Relaxed point defects in PbBa3ZrS6 (R-3c)

Each is one defect in a periodic cell, named by the atoms that it adds and removes. Nearby atoms may have rearranged, and its site needn't be the most stable one. Unless it was free, the lattice is the bulk crystal's, which may come from another functional.

K in place of one Ba atom (Ba17KPb6S36Zr6, charge -1), relaxed in r2SCAN:
66
Lattice="6.0517 -10.4818 0 -6.0517 -10.4818 0 0 0 -14.5746" pbc="T T T"
S -1.247 -15.656 -13.676
S 2.079 -14.249 -13.683
S -0.813 -12.076 -13.698
Ba 1.561 -17.466 -13.363
Ba 2.22 -10.873 -13.351
Pb 0.01 -6.988 -13.353
Ba -3.794 -13.555 -13.343
S -3.994 -10.208 -13.078
S -0.81 -1.92 -13.05
S 4.785 -8.824 -13.048
Zr -0.014 -13.936 -12.124
S 1.316 -8.616 -11.235
S -2.055 -7.207 -11.249
S 0.826 -5.043 -11.245
Pb -6.023 -10.479 -10.978
Ba -2.239 -17.057 -10.923
K -1.573 -10.485 -10.933
Ba -2.23 -3.908 -10.943
S 0.82 -15.913 -10.626
S -2.053 -13.76 -10.613
S 1.319 -12.35 -10.631
Zr -0.01 -7.02 -9.751
S -0.814 -19.028 -8.81
S 4.774 -12.138 -8.813
S -3.983 -10.756 -8.789
Pb 0.011 -13.971 -8.517
Ba 2.217 -10.083 -8.519
Ba -3.794 -7.406 -8.523
Ba 1.559 -3.494 -8.509
S -0.811 -8.878 -8.168
S 2.074 -6.71 -8.178
S -1.244 -5.305 -8.189
Zr -6.041 -10.486 -7.332
S 1.272 -15.642 -6.4
S -2.078 -14.236 -6.391
S 0.808 -12.041 -6.384
Ba -1.56 -17.467 -6.076
Ba 3.803 -13.574 -6.073
Ba -2.241 -10.88 -6.087
Pb 0.005 -6.97 -6.147
S 3.969 -10.216 -5.767
S 0.795 -1.93 -5.751
S -4.797 -8.821 -5.75
Zr -0.005 -13.98 -4.859
S -1.274 -8.644 -3.952
S 2.078 -7.25 -3.946
S -0.812 -5.045 -3.94
Pb 6.03 -10.482 -3.69
Ba 2.242 -17.061 -3.647
Ba 1.551 -10.472 -3.642
Ba 2.239 -3.894 -3.645
S -0.814 -15.907 -3.348
S 2.065 -13.703 -3.345
S -1.265 -12.322 -3.343
Zr -0.004 -6.982 -2.448
S 0.795 -19.019 -1.543
S -4.791 -12.147 -1.532
S 3.962 -10.754 -1.517
Ba -2.241 -10.082 -1.207
Ba 3.802 -7.391 -1.217
Ba -1.562 -3.495 -1.215
Pb 0.006 -13.989 -1.141
S 0.8 -8.912 -0.901
S -2.072 -6.729 -0.9
S 1.266 -5.324 -0.891
Zr -6.039 -10.469 -0.023

K in place of one Ba atom (Ba17KPb6S36Zr6, charge +1), loosely relaxed in r2SCAN:
66
Lattice="6.0517 -10.4818 0 -6.0517 -10.4818 0 0 0 -14.5746" pbc="T T T"
S -1.254 -15.63 -13.65
S -0.845 -12.086 -13.663
S 2.112 -14.23 -13.636
Ba 2.231 -10.824 -13.355
Pb -0.04 -6.908 -13.362
Ba 1.528 -17.421 -13.345
Ba -3.777 -13.523 -13.241
S -3.981 -10.102 -13.161
S 4.812 -8.862 -12.965
S -0.8 -1.874 -13.012
Zr 0.112 -13.902 -12.172
S 1.273 -8.591 -11.255
K -1.394 -10.211 -11.216
S -2.14 -7.096 -11.221
S 0.827 -5.065 -11.176
Pb -5.932 -10.548 -11.081
Ba 3.769 -6.643 -10.911
Ba -2.181 -3.844 -10.885
S 0.647 -15.818 -10.567
S 1.328 -12.308 -10.647
S -2.043 -13.857 -10.429
S -3.367 -12.246 -10.263
Zr -0.072 -7.028 -9.749
S -0.694 -19.08 -8.806
S 4.916 -12.095 -8.781
Ba 2.124 -10.093 -8.544
Ba -3.841 -7.243 -8.499
Pb 0.064 -13.874 -8.39
Ba 1.454 -3.716 -8.291
S -0.978 -8.929 -8.236
S 2.034 -6.847 -8.152
S -1.289 -5.33 -8.132
Zr 5.785 -10.416 -7.117
S 1.257 -15.594 -6.37
S -2.046 -14.191 -6.374
S 0.822 -11.981 -6.293
Ba -1.577 -17.38 -6.081
Pb -0.054 -7.066 -6.103
Ba 3.792 -13.589 -6.033
Ba -2.235 -10.881 -6.03
S -4.732 -8.847 -5.886
S 0.848 -1.842 -5.816
S 3.86 -10.137 -5.735
Zr 0.008 -13.946 -4.784
S -0.805 -5.036 -3.96
S -1.293 -8.646 -3.918
S 2.062 -7.229 -3.931
Ba 2.24 -17.058 -3.658
Ba 2.235 -3.877 -3.638
Pb 0.019 -20.926 -3.516
Ba 1.508 -10.449 -3.549
S -0.826 -15.889 -3.326
S 2.075 -13.692 -3.307
S -1.28 -12.305 -3.289
Zr -0.008 -6.947 -2.425
S 0.763 -18.984 -1.562
S -4.806 -12.117 -1.541
S 3.976 -10.7 -1.532
Ba -2.223 -10.047 -1.195
Ba 3.777 -7.349 -1.187
Ba -1.551 -3.466 -1.213
Pb -0.038 -13.996 -1.143
S 0.789 -8.863 -0.852
S -2.103 -6.682 -0.916
S 1.236 -5.282 -0.877
Zr -6.014 -10.438 -0.011
